Relaxed structures from a DFT study of the reaction Mg-O + H2O → Mg-OH + H-O of one molecule with one Mg-O bond in amorphous MgAl2O4

They can include metastable forms, forms that only their symmetry keeps from distorting, and reference structures, such as a clean host or a free molecule. Many lattices were held, and may come from another functional. Learned potentials proposed many of the starting structures, and made any amorphous part.

A cell of the film with the gas or its products, at a minimum along the reaction's path (30 Al, 2 H, 15 Mg and 61 O atoms), relaxed in r2SCAN+rVV10:
108
Lattice="10.4518 0.0204 -0.0402 0.0217 10.2673 0.183 -0.0397 0.1806 10.4863" pbc="T T T"
O 2.596 0.372 0.123
O 5.944 1.341 0.204
O 1.277 7.809 0.27
O 3.96 7.889 0.447
O 7.325 3.567 0.501
Al 6.619 5.202 0.543
Mg 9.969 6.402 0.492
H 6.853 1.363 0.586
Mg 4.542 9.749 0.555
O 8.693 8.075 0.672
Al 8.978 9.854 0.751
O 6.49 6.919 0.917
Al 1.206 9.526 0.918
Al 8.939 2.943 1.005
O 10.04 4.368 1.015
H 6.793 9.811 0.993
Mg 5.547 2.96 1.3
Al 2.591 7.433 1.408
O 8.504 1.143 1.452
O 3.584 2.891 1.505
Al 2.494 4.267 1.499
Al 2.924 1.284 1.664
O 6.322 9.459 1.774
O 3.121 5.879 2.046
O 10.256 9.347 2.129
O 5.884 4.775 2.215
O 4.214 0.285 2.258
O 10.358 6.359 2.446
Al 6.663 7.81 2.373
O 1.463 1.135 2.545
O 2.225 8.772 2.492
Al 10.244 4.627 2.842
O 9.24 3.033 2.904
Al 4.699 5.876 2.859
O 1.567 4.022 3.021
Al 9.724 7.844 3.003
Al 5.792 0.472 3.063
O 6.111 2.242 3.07
O 5.135 7.518 3.283
Al 8.547 1.385 3.367
O 8.034 7.682 3.423
Al 0.953 9.854 3.633
Mg 3.792 8.987 3.993
O 7.401 10.335 3.986
O 10.043 0.672 4.125
Mg 0.794 2.303 4.108
Al 5.782 3.651 4.119
O 4.296 4.702 4.121
Al 2.61 4.45 4.451
O 0.226 8.319 4.468
O 10.224 4.623 4.71
O 5.063 10.311 4.843
O 6.972 4.683 4.876
O 2.272 10.047 4.885
Mg 7.556 8.642 5.025
Mg 3.645 1.328 5.24
O 8.184 1.983 5.245
O 2.496 2.927 5.287
O 2.185 5.822 5.447
Mg 8.623 3.847 5.498
Mg 6.51 1.068 5.584
O 5.238 2.598 5.596
Al 9.516 0.964 5.888
O 0.305 2.136 6.088
Al 0.601 5.367 6.101
Al 10.318 8.28 6.129
O 6.606 7.403 6.162
O 8.96 9.412 6.242
Al 6.664 5.685 6.294
O 3.813 8.33 6.31
Al 2.495 9.449 6.538
Mg 3.644 6.43 6.636
O 9.928 6.65 6.564
O 2.805 0.773 7.03
Al 1.709 2.692 6.982
O 5.125 5.073 6.992
Al 5.114 3.31 7.204
Mg 5.513 8.668 7.241
O 8.06 4.98 7.269
O 1.152 8.642 7.307
O 1.099 4.339 7.439
O 6.653 10.285 7.432
O 9.281 0.858 7.693
Al 8.254 9.718 8.02
O 3.599 2.967 8.08
Al 8.944 6.355 8.126
O 6.399 2.612 8.184
O 8.48 8.045 8.447
O 3.241 6.609 8.571
O 1.376 2.031 8.687
Al 3.044 1.257 8.777
Al 6.21 0.961 8.899
Mg 1.429 7.361 8.878
O 4.551 0.342 8.971
Al 10.216 1.501 8.983
Mg 7.698 3.869 8.975
O 5.868 7.923 9.005
Mg 3.43 4.67 9.084
O 10.382 6.156 9.112
Mg 0.443 4.263 9.445
O 9.383 2.906 9.634
O 7.834 5.923 9.702
Al 4.584 7 9.717
O 7.641 10.203 9.792
Al 7.418 7.73 9.915
O 10.366 0.209 10.13
O 5.038 5.283 10.088
O 2.045 4.661 10.365

A cell of the film after the reaction (30 Al, 2 H, 15 Mg and 61 O atoms), relaxed in r2SCAN+rVV10:
108
Lattice="10.4518 0.0204 -0.0402 0.0217 10.2673 0.183 -0.0397 0.1806 10.4863" pbc="T T T"
O 2.596 0.38 0.121
O 5.938 1.334 0.202
O 1.277 7.816 0.268
O 3.956 7.891 0.448
O 7.318 3.559 0.496
Al 6.616 5.196 0.542
Mg 9.97 6.411 0.494
Mg 4.541 9.751 0.549
H 6.848 1.359 0.581
O 8.684 8.076 0.671
Al 8.976 9.855 0.751
O 6.486 6.913 0.916
Al 1.208 9.531 0.921
Al 8.933 2.944 1.01
O 10.003 4.391 1.023
H 6.792 9.822 1.004
Mg 5.551 2.953 1.304
Al 2.587 7.432 1.409
O 8.498 1.142 1.454
O 3.591 2.891 1.518
Al 2.504 4.268 1.505
Al 2.925 1.286 1.665
O 6.319 9.456 1.775
O 3.129 5.88 2.045
O 10.255 9.348 2.131
O 5.893 4.77 2.219
O 4.214 0.285 2.259
O 10.394 6.374 2.441
Al 6.675 7.808 2.369
O 1.462 1.134 2.543
O 2.225 8.774 2.493
Al 10.244 4.641 2.841
O 9.262 3.021 2.909
Al 4.708 5.876 2.859
O 1.565 4.027 3.018
Al 9.736 7.843 3.008
Al 5.793 0.465 3.064
O 6.121 2.235 3.073
O 5.146 7.517 3.283
Al 8.543 1.378 3.37
O 8.046 7.671 3.42
Al 0.956 9.855 3.635
Mg 3.794 8.987 3.985
O 7.402 10.321 3.985
O 10.046 0.668 4.13
Mg 0.777 2.312 4.089
Al 5.787 3.647 4.12
O 4.299 4.698 4.118
Al 2.612 4.45 4.449
O 0.233 8.321 4.473
O 10.216 4.65 4.702
O 5.06 10.311 4.843
O 6.981 4.671 4.879
O 2.276 10.043 4.885
Mg 7.564 8.632 5.023
Mg 3.64 1.33 5.235
O 8.174 1.974 5.237
O 2.485 2.924 5.282
O 2.19 5.822 5.446
Mg 8.639 3.834 5.502
Mg 6.503 1.063 5.586
O 5.233 2.596 5.596
Al 9.512 0.967 5.887
O 0.271 2.176 6.078
Al 0.602 5.375 6.097
Al 10.322 8.286 6.134
O 6.615 7.395 6.162
O 8.961 9.413 6.243
Al 6.673 5.677 6.293
O 3.817 8.328 6.319
Al 2.502 9.449 6.538
Mg 3.647 6.426 6.641
O 9.933 6.657 6.571
O 2.795 0.781 7.022
Al 1.692 2.696 6.972
O 5.131 5.072 6.992
Al 5.114 3.309 7.205
Mg 5.52 8.66 7.24
O 8.07 4.974 7.269
O 1.156 8.649 7.311
O 1.101 4.347 7.437
O 6.654 10.281 7.431
O 9.289 0.857 7.69
Al 8.256 9.719 8.021
O 3.602 2.968 8.086
Al 8.944 6.355 8.126
O 6.403 2.608 8.179
O 8.475 8.044 8.449
O 3.235 6.602 8.577
O 1.37 2.033 8.676
Al 3.043 1.264 8.77
Al 6.208 0.958 8.895
Mg 1.427 7.366 8.877
O 4.547 0.342 8.961
Al 10.215 1.502 8.987
Mg 7.699 3.866 8.974
O 5.862 7.921 9.008
Mg 3.42 4.665 9.092
O 10.381 6.161 9.117
Mg 0.437 4.268 9.439
O 9.387 2.908 9.641
O 7.825 5.919 9.695
Al 4.579 6.997 9.721
O 7.647 10.213 9.786
Al 7.412 7.724 9.913
O 10.366 0.211 10.134
O 5.029 5.28 10.095
O 2.033 4.642 10.374

A cell of the film with the gas or its products, at a minimum along the reaction's path (30 Al, 2 H, 15 Mg and 61 O atoms), relaxed in r2SCAN+rVV10:
108
Lattice="10.2582 -0.2571 -0.1185 -0.2601 10.8753 0.1505 -0.1192 0.1544 10.2753" pbc="T T T"
O 5.324 2.796 0.138
O 7.62 4.162 0.139
O 8.185 1.307 0.208
Mg 0.112 7.381 0.221
Al 5.861 4.452 0.377
Al 7.144 -0.06 0.463
O 0.936 1.298 0.611
O 2.877 6.825 0.661
O 0.799 5.529 0.842
Mg 0.895 3.439 1.112
H 1.634 6.026 1.128
O 5.488 8.249 1.142
Al 3.759 10.542 1.148
Al 8.01 2.735 1.176
O 2.894 4.157 1.195
Mg 9.607 10.132 1.173
O 5.637 0.252 1.34
O 3.264 1.234 1.254
Al 5.138 1.976 1.652
H 0.055 5.822 1.664
O 0.046 8.606 1.706
O 5.562 5.288 1.831
O 2.964 9.186 1.798
O 7.748 9.823 1.771
O 9.457 3.168 2.036
Mg 3.814 7.418 2.247
O 6.729 2.558 2.345
O 9.521 5.921 2.294
Al 1.752 1.106 2.382
Al 6.599 8.725 2.439
O 0.267 0.195 2.846
O 7.552 7.304 2.846
Al 9.305 7.56 2.787
Al 3.131 3.746 2.858
O 1.636 2.781 3.015
O 4.287 2.44 3.138
Al 6.618 5.753 3.096
Al 9.403 4.466 3.19
Mg 1.657 9.09 3.302
O 2.666 0.126 3.683
O 7.744 4.555 3.731
O 2.58 7.349 3.832
Al 9.532 0.275 4.097
O 7.924 1.079 4.092
Al 7.199 2.778 4.126
O 6.084 9.137 4.093
O 5.463 6.488 4.159
Al 3.91 1.152 4.313
O -0.107 8.172 4.379
O 3.172 4.553 4.47
O 0.251 4.907 4.627
O 5.413 0.58 4.937
Mg 1.367 3.228 4.987
Mg 1.077 6.743 4.989
O 8.465 9.794 5.022
Al 6.762 10.561 5.002
O 5.824 3.3 5.056
Mg 3.752 6.432 5.108
Al 6.232 7.705 5.183
O 0.29 1.462 5.342
O 3.122 2.132 5.619
Al 4.221 3.589 5.579
O 8.301 3.028 5.678
Al 9.356 8.451 5.834
O 7.742 7.228 5.93
Mg 9.21 4.788 6.061
O 4.92 7.644 6.337
Mg 1.925 0.392 6.358
Al 9.488 1.976 6.401
O 0.553 9.629 6.601
Al 5.254 0.433 6.747
O -0.167 6.784 6.739
O 2.441 7.313 6.654
Mg 6.673 3.391 6.824
O 6.478 10.29 6.803
O 0.45 3.541 6.896
O 3.5 10.315 6.869
O 4.535 4.576 6.977
Al 3.641 8.591 7.109
O 8.707 0.993 7.581
O 5.459 1.959 7.553
O 7.848 4.872 7.605
O 8.706 8.743 7.613
Al 8.089 6.966 7.766
Mg 5.029 6.282 7.881
Al 1.177 6.997 7.854
Al 7.738 10.228 8.13
O 1.186 0.638 8.281
Al 0.104 9.853 8.339
Al 1.192 3.869 8.424
Mg 4.385 3.214 8.611
O 1.837 5.51 8.687
O 6.588 7.21 8.72
O 4.125 8.19 8.783
O 2.49 2.849 9
O 1.032 8.384 9.011
O 9.161 6.38 9.128
Al 8.683 4.705 9.176
Mg 9.67 1.292 9.284
O 9.984 3.439 9.347
O 6.456 10.013 9.428
O 4.592 5.238 9.473
O 9.169 10.148 9.515
Al 5.686 8.4 9.641
Al 2.22 1.189 9.683
O 3.069 10.65 9.771
Mg 2.686 8.714 10.069
Al 2.99 5.469 10.158

A cell of the film with the gas or its products, at a minimum along the reaction's path (30 Al, 2 H, 15 Mg and 61 O atoms), relaxed in r2SCAN+rVV10:
108
Lattice="10.2582 -0.2571 -0.1185 -0.2601 10.8753 0.1505 -0.1192 0.1544 10.2753" pbc="T T T"
O 8.09 1.31 0.126
O 5.276 2.835 0.11
O 7.554 4.21 0.106
Al 7.104 -0.087 0.432
Al 5.776 4.495 0.371
O 0.903 1.204 0.535
Mg 0.383 7.181 0.469
O 2.441 6.808 0.721
O 2.632 4.063 1.035
Al 7.911 2.729 1.106
Mg 0.832 3.191 1.067
Mg 9.584 10.076 1.128
Al 3.75 10.562 1.072
O 3.237 1.229 1.216
O 5.489 8.141 1.173
O 5.605 0.285 1.285
Al 5.067 2.012 1.632
O 0.099 8.63 1.74
O 2.974 9.188 1.714
O 7.717 9.801 1.735
O 9.406 3.107 1.9
O 5.39 5.15 1.908
O 9.885 5.846 1.905
H 1.804 5.97 2.136
O 6.678 2.549 2.318
Al 1.775 1.107 2.368
Mg 3.712 7.482 2.366
Al 6.659 8.616 2.417
O 7.611 7.146 2.686
Al 9.389 7.357 2.684
O 0.287 0.173 2.81
Al 3.004 3.899 2.833
Al 9.462 4.506 2.932
O 1.594 2.761 2.999
O 2.159 5.579 2.963
O 4.196 2.543 3.088
Al 6.536 5.708 3.072
Mg 1.596 9.246 3.146
O 2.676 0.155 3.64
O 7.802 4.579 3.561
H 1.384 5.45 3.666
Al 9.534 0.293 4.049
O 7.93 1.108 4.056
Al 7.233 2.819 4.074
O 5.367 6.525 4.088
O 2.655 7.848 4.137
O 6.125 9.078 4.054
Al 3.913 1.204 4.245
O 9.972 7.807 4.241
O 0.255 4.835 4.44
O 3.16 4.446 4.715
O 5.392 0.544 4.855
Al 6.748 10.561 4.93
Mg 1.396 3.214 4.995
O 5.848 3.314 5.016
O 8.442 9.84 4.984
Mg 3.609 6.391 5.085
Al 6.102 7.697 5.2
O 0.291 1.441 5.325
Mg 1.252 7.833 5.492
O 8.311 3.087 5.626
O 3.171 2.025 5.662
Al 4.273 3.498 5.69
Al 9.135 8.415 5.758
Mg 9.319 4.818 5.916
O 7.63 7.235 5.91
Mg 1.928 0.319 6.295
Al 9.459 1.985 6.342
O 4.833 7.502 6.387
O 0.531 9.483 6.479
Al 5.213 0.352 6.666
O 9.967 6.596 6.658
O 6.443 10.217 6.733
Mg 6.694 3.393 6.821
O 0.427 3.551 6.867
O 3.487 10.204 6.861
O 2.36 7.286 6.97
O 4.736 4.402 7.137
Al 3.64 8.506 7.237
O 8.646 1.001 7.51
O 5.49 1.85 7.493
O 7.934 4.909 7.601
O 8.669 8.735 7.567
Al 8.18 6.887 7.728
Mg 5.098 6.192 7.92
Al 0.937 6.915 8.064
Al 7.68 10.218 8.093
O 1.129 0.534 8.175
Al 0.036 9.78 8.298
Al 1.176 3.795 8.411
Mg 4.388 3.017 8.6
O 1.713 5.435 8.785
O 6.691 7.134 8.76
O 2.469 2.72 8.863
O 4.164 8.152 8.889
O 9.457 6.285 9.138
O 0.964 8.42 9.07
Mg 9.58 1.256 9.236
Al 8.706 4.691 9.193
O 9.98 3.393 9.372
O 6.418 9.961 9.409
O 9.089 10.153 9.46
Al 2.147 1.103 9.57
O 4.492 5.417 9.589
Al 5.74 8.315 9.683
O 3.05 10.637 9.703
Mg 2.648 8.704 10.056
Al 2.856 5.506 10.197

A cell of the film with the gas or its products, at a minimum along the reaction's path (30 Al, 2 H, 15 Mg and 61 O atoms), relaxed in r2SCAN+rVV10:
108
Lattice="10.2582 -0.2571 -0.1185 -0.2601 10.8753 0.1505 -0.1192 0.1544 10.2753" pbc="T T T"
O 7.5 4.215 0.097
O 8.098 1.367 0.155
O 5.25 2.851 0.171
Mg 0.068 7.155 0.315
Al 7.128 -0.036 0.444
Al 5.718 4.537 0.386
O 0.947 5.257 0.494
O 0.867 1.267 0.619
O 2.873 6.855 0.81
Al 7.945 2.797 1.126
Mg 0.886 3.288 1.082
Mg 9.637 10.132 1.15
O 5.606 8.243 1.157
Al 3.761 10.566 1.161
O 5.627 0.305 1.322
O 3.198 1.22 1.286
O 2.969 4.166 1.363
H 0.732 5.498 1.429
H 2.242 6.838 1.557
O 0.168 8.635 1.638
Al 5.124 2.014 1.681
O 5.582 5.452 1.821
O 3.115 9.141 1.826
O 7.78 9.896 1.754
O 9.435 3.203 1.939
O 9.862 5.958 2.135
Mg 4.14 7.364 2.332
Al 1.734 1.062 2.438
O 6.71 2.622 2.355
Al 6.731 8.73 2.438
Al 9.468 7.535 2.732
O 7.707 7.299 2.787
O 0.251 0.172 2.857
Al 3.096 3.69 2.977
Al 9.484 4.545 3.047
O 1.593 2.731 3.065
Al 6.688 5.811 3.079
O 4.266 2.387 3.188
Mg 1.767 9.043 3.293
O 2.663 0.065 3.707
O 7.83 4.617 3.671
O 2.634 7.253 3.745
Al 9.522 0.256 4.103
O 7.922 1.087 4.097
Al 7.219 2.819 4.122
O 5.485 6.58 4.094
O 6.13 9.139 4.069
Al 3.895 1.097 4.35
O -0.029 8.187 4.358
O 3.155 4.511 4.571
O 0.244 4.909 4.573
Mg 1.109 6.705 4.95
O 5.417 0.574 4.958
Mg 1.323 3.217 5.021
O 5.824 3.367 5.035
O 8.471 9.776 5.041
Al 6.769 10.567 5.01
Mg 3.776 6.397 5.105
Al 6.217 7.746 5.214
O 0.269 1.432 5.358
O 3.109 2.082 5.65
O 8.269 3.049 5.673
Al 4.223 3.529 5.651
Al 9.372 8.406 5.834
O 7.724 7.212 5.909
Mg 9.138 4.838 5.961
Mg 1.883 0.367 6.394
Al 9.449 1.979 6.384
O 4.897 7.623 6.354
O 2.426 7.332 6.617
O -0.185 6.805 6.669
O 0.545 9.582 6.655
Al 5.239 0.423 6.765
Mg 6.631 3.426 6.836
O 0.437 3.523 6.841
O 6.446 10.249 6.8
O 3.487 10.305 6.883
O 4.557 4.539 7.039
Al 3.619 8.585 7.128
O 8.656 0.971 7.536
O 5.385 1.975 7.544
O 7.799 4.914 7.554
O 8.667 8.71 7.619
Al 8.015 6.944 7.764
Al 1.137 7.019 7.807
Mg 4.888 6.267 7.962
Al 7.714 10.208 8.12
O 1.152 0.613 8.303
Al 1.091 3.891 8.392
Al 0.061 9.806 8.381
O 1.792 5.517 8.56
Mg 4.297 3.237 8.658
O 6.508 7.179 8.716
O 4.066 8.19 8.832
O 2.371 2.899 9.099
Al 8.601 4.695 9.139
O 9.101 6.364 9.109
O 0.992 8.324 9.061
O 9.836 3.37 9.217
Mg 9.588 1.297 9.253
O 6.415 10.02 9.416
O 9.107 10.162 9.504
O 4.343 5.293 9.566
Al 5.67 8.402 9.648
Al 2.152 1.186 9.707
O 3.023 10.667 9.799
Mg 2.624 8.757 10.105
Al 2.667 5.402 10.264

A cell of the film after the reaction (30 Al, 2 H, 15 Mg and 61 O atoms), relaxed in r2SCAN+rVV10:
108
Lattice="10.2582 -0.2571 -0.1185 -0.2601 10.8753 0.1505 -0.1192 0.1544 10.2753" pbc="T T T"
O 7.55 4.145 0.036
O 5.292 2.755 0.107
O 8.152 1.336 0.176
Al 5.788 4.431 0.319
Al 7.121 -0.029 0.444
Mg 0.007 7.152 0.416
O 0.891 1.283 0.607
H 4.334 6.75 0.556
O 1.158 5.522 0.672
O 3.371 6.785 0.709
Al 7.975 2.775 1.123
Mg 0.882 3.377 1.07
O 5.547 8.275 1.108
Mg 9.6 10.149 1.143
Al 3.741 10.521 1.172
O 5.615 0.257 1.345
O 3.213 1.199 1.264
O 2.988 4.048 1.26
Al 5.111 1.98 1.647
H 1.253 5.732 1.617
O 5.645 5.367 1.728
O 0.103 8.668 1.7
O 7.75 9.872 1.746
O 3.003 9.124 1.828
O 9.438 3.227 1.947
O 9.631 6.01 2.054
O 6.706 2.616 2.316
Al 1.703 1.08 2.389
Al 6.64 8.755 2.419
Mg 3.917 7.484 2.52
Al 9.347 7.562 2.749
O 0.209 0.21 2.84
O 7.588 7.339 2.844
Al 3.103 3.661 2.91
O 1.583 2.748 3.023
Al 9.44 4.609 3.006
Al 6.627 5.81 3.044
O 4.269 2.37 3.161
Mg 1.613 9.068 3.288
O 2.616 0.074 3.668
O 7.791 4.64 3.679
O 2.557 7.341 3.909
O 5.378 6.572 4.033
Al 9.484 0.285 4.089
O 7.88 1.098 4.074
Al 7.204 2.834 4.084
O 6.055 9.155 4.061
Al 3.855 1.088 4.319
O -0.126 8.187 4.372
O 3.134 4.498 4.486
O 0.212 4.977 4.534
O 5.374 0.571 4.938
Mg 1.299 3.261 4.966
O 5.817 3.37 5.01
Mg 1.052 6.776 5.043
O 8.428 9.804 5.029
Al 6.726 10.579 4.993
Mg 3.723 6.333 5.178
Al 6.164 7.723 5.159
O 0.247 1.454 5.337
O 3.083 2.088 5.613
O 8.269 3.062 5.634
Al 4.202 3.527 5.589
Al 9.321 8.45 5.833
Mg 9.05 4.895 5.875
O 7.671 7.208 5.893
O 4.856 7.624 6.319
Mg 1.861 0.381 6.383
Al 9.449 2.013 6.367
O 10.01 6.558 6.593
O 0.518 9.597 6.647
Al 5.206 0.433 6.741
O 2.364 7.31 6.706
Mg 6.65 3.399 6.794
O 0.436 3.544 6.833
O 6.442 10.303 6.794
O 4.465 4.618 6.925
O 3.458 10.307 6.869
Al 3.575 8.578 7.106
O 5.367 2.006 7.482
O 7.802 4.898 7.543
O 8.661 1.034 7.551
O 8.648 8.725 7.608
Al 8.052 6.943 7.744
Mg 4.929 6.283 7.924
Al 1.062 6.982 7.895
Al 7.722 10.252 8.102
O 1.159 0.602 8.305
Al 1.148 3.86 8.366
Al 0.074 9.8 8.391
Mg 4.306 3.242 8.601
O 1.791 5.489 8.623
O 6.55 7.192 8.713
O 4.11 8.206 8.782
O 2.42 2.843 9.02
Al 8.643 4.679 9.105
O 9.18 6.337 9.086
O 0.985 8.325 9.111
Mg 9.637 1.299 9.253
O 9.948 3.426 9.297
O 6.426 10.067 9.393
O 4.43 5.184 9.474
O 9.109 10.169 9.488
Al 5.699 8.451 9.594
Al 2.187 1.166 9.698
O 3.031 10.617 9.801
Mg 2.658 8.691 10.106
Al 2.759 5.389 10.243

A cell of the film with the gas or its products, at a minimum along the reaction's path (30 Al, 2 H, 15 Mg and 61 O atoms), relaxed in r2SCAN+rVV10:
108
Lattice="10.4518 0.0204 -0.0402 0.0217 10.2673 0.183 -0.0397 0.1806 10.4863" pbc="T T T"
O 1.287 7.868 0.327
O 7.126 3.383 0.415
Mg 5.019 9.516 0.416
O 3.903 7.936 0.51
Al 6.443 5.041 0.555
Mg 9.969 6.582 0.576
O 8.576 8.109 0.617
Al 0.896 9.566 0.698
Al 8.392 9.935 0.694
O 6.518 6.731 1.039
Al 8.806 2.954 1.07
O 9.611 4.6 1.109
O 3.413 2.929 1.202
Al 2.952 1.182 1.412
Mg 5.525 2.636 1.352
O 8.496 1.168 1.505
Al 2.456 4.407 1.502
O 4.653 0.717 1.619
Al 2.571 7.539 1.578
O 6.653 9.448 1.654
O 3.201 5.931 2.073
O 5.692 4.526 2.248
O 0.064 9.284 2.248
Al 6.915 7.816 2.343
O 0.263 6.418 2.446
H 3.674 2.76 2.619
O 1.761 1.107 2.659
Al 6.001 0.312 2.808
O 9.386 3 2.936
Al 10.209 4.74 2.852
Al 4.786 5.901 2.915
O 2.537 8.706 2.867
O 1.575 4.055 3.049
O 6.52 2.096 3.076
Al 9.999 7.843 3.102
O 5.39 7.507 3.324
Al 8.453 1.375 3.384
O 8.297 7.562 3.386
H 4.326 1.546 3.545
O 4.055 2.536 3.538
Al 1.17 9.839 3.695
Mg 0.734 2.296 3.937
O 10.084 0.655 4.12
Al 5.675 3.538 4.066
O 7.405 10.11 4.052
O 4.852 0.216 4.224
Mg 3.957 8.748 4.238
O 4.3 4.923 4.32
Al 2.614 4.475 4.528
O 10.05 4.905 4.646
O 0.377 8.325 4.597
O 6.947 4.527 4.812
Mg 7.795 8.455 5.029
O 8.087 1.884 5.182
O 2.243 10.113 5.155
Mg 6.403 0.967 5.362
Mg 3.515 1.383 5.377
Mg 8.673 3.727 5.402
O 2.383 3.02 5.502
O 2.082 5.818 5.53
O 5.208 2.529 5.676
Al 9.475 1.007 5.831
O 0.007 2.451 5.957
Al 0.44 5.5 6.086
Al 6.701 5.546 6.207
O 6.756 7.277 6.157
O 3.955 8.221 6.238
Al 10.444 8.393 6.235
O 9.032 9.444 6.313
Mg 3.634 6.322 6.618
O 9.858 6.815 6.619
Al 2.66 9.356 6.674
Al 1.362 2.933 6.967
O 5.164 5.089 7.011
O 3.29 0.499 7.238
Al 5.021 3.347 7.217
O 8.123 4.932 7.194
Mg 5.662 8.431 7.26
O 6.532 10.229 7.284
O 1.267 8.638 7.447
O 0.825 4.505 7.53
O 9.157 0.997 7.637
Al 8.199 9.782 7.992
O 3.509 3.048 8.14
Al 8.798 6.424 8.067
O 6.351 2.682 8.162
O 1.269 1.892 8.433
O 8.216 8.088 8.444
Al 6.149 1.004 8.564
O 3.182 6.6 8.556
Al 3.025 1.325 8.787
Mg 7.67 3.878 8.921
Al 10.098 1.53 8.983
Mg 1.388 7.32 8.958
Mg 3.276 4.664 9.205
O 10.174 6.346 9.179
O 5.712 8.068 9.199
O 4.658 0.855 9.419
Mg 0.197 4.478 9.517
O 7.579 5.835 9.56
O 7.434 10.426 9.641
O 9.397 2.973 9.721
Al 4.429 7.008 9.777
Al 7.305 7.587 9.956
O 4.861 5.322 10.149
O 9.986 10.448 10.257
O 1.801 4.877 10.43
O 2.241 0.55 10.478

A cell of the film with the gas or its products, at a minimum along the reaction's path (30 Al, 2 H, 15 Mg and 61 O atoms), relaxed in r2SCAN+rVV10:
108
Lattice="10.4518 0.0204 -0.0402 0.0217 10.2673 0.183 -0.0397 0.1806 10.4863" pbc="T T T"
O 2.258 0.335 0.026
O 1.286 7.837 0.337
O 7.138 3.405 0.438
Mg 5.072 9.489 0.434
O 3.909 7.935 0.464
Al 6.424 5.056 0.556
Mg 9.988 6.574 0.569
O 8.576 8.107 0.651
Al 0.88 9.527 0.681
Al 8.361 9.947 0.706
O 6.513 6.752 1.018
O 3.473 2.931 1.095
Al 8.826 2.961 1.056
O 9.696 4.577 1.059
Al 3.065 1.208 1.297
Mg 5.561 2.647 1.39
O 8.499 1.188 1.499
Al 2.52 4.413 1.467
O 4.687 0.71 1.646
Al 2.61 7.543 1.57
O 6.681 9.484 1.671
O 3.239 5.938 2.099
O 5.692 4.562 2.266
Al 6.964 7.841 2.304
O 0.11 9.345 2.278
O 0.214 6.429 2.47
H 3.757 2.898 2.631
O 1.91 1.181 2.682
Al 10.253 4.732 2.82
Al 5.977 0.341 2.877
O 9.369 3.016 2.902
O 2.554 8.726 2.853
O 1.584 4.042 2.982
Al 4.826 5.953 2.955
O 6.472 2.125 3.12
Al 9.996 7.879 3.105
H 2.514 1.633 3.308
O 5.44 7.566 3.295
Al 8.474 1.405 3.381
O 8.303 7.591 3.403
O 3.902 2.871 3.605
Al 1.177 9.832 3.747
O 7.479 10.164 4.026
Al 5.67 3.566 4.082
O 10.181 0.744 4.16
Mg 0.571 2.55 4.211
Mg 3.99 8.734 4.225
O 4.954 0.106 4.333
Al 2.794 4.314 4.439
O 4.41 5.121 4.463
O 0.393 8.345 4.601
O 10.131 4.717 4.657
O 6.974 4.522 4.841
Mg 7.713 8.483 5.011
O 2.301 10.137 5.114
O 8.129 1.898 5.192
Mg 3.643 1.362 5.261
Mg 6.439 0.989 5.372
O 2.134 5.666 5.442
O 2.315 2.912 5.469
Mg 8.648 3.74 5.53
O 5.225 2.548 5.681
Al 9.484 0.991 5.875
O 10.414 2.481 6.123
Al 0.533 5.41 6.07
Al 6.685 5.548 6.224
O 6.728 7.279 6.168
O 3.913 8.175 6.186
Al 10.416 8.341 6.234
O 9.013 9.412 6.288
Mg 3.685 6.25 6.472
O 9.909 6.726 6.581
Al 2.656 9.341 6.633
Al 1.447 2.904 7.035
O 5.192 5.06 7.085
O 3.339 0.444 7.226
Al 5.031 3.324 7.234
O 8.118 4.919 7.212
Mg 5.587 8.444 7.224
O 6.526 10.214 7.284
O 1.25 8.645 7.419
O 0.942 4.5 7.577
O 9.138 0.925 7.664
Al 8.175 9.733 7.985
O 3.469 3.016 8.082
Al 8.837 6.39 8.059
O 6.342 2.649 8.194
O 8.27 8.055 8.446
O 1.288 1.823 8.47
O 3.216 6.615 8.479
Al 6.132 0.968 8.572
Al 3.032 1.274 8.754
Mg 7.66 3.873 8.939
Mg 1.421 7.294 8.932
Al 10.093 1.503 8.978
Mg 3.27 4.685 9.125
O 10.201 6.335 9.172
O 5.738 8.063 9.165
O 4.639 0.84 9.448
Mg 0.218 4.473 9.567
O 7.603 5.825 9.575
O 7.402 10.375 9.649
O 9.397 2.958 9.697
Al 4.44 7.007 9.723
Al 7.324 7.576 9.94
O 4.857 5.324 10.126
O 9.966 10.435 10.274
O 1.85 4.933 10.411
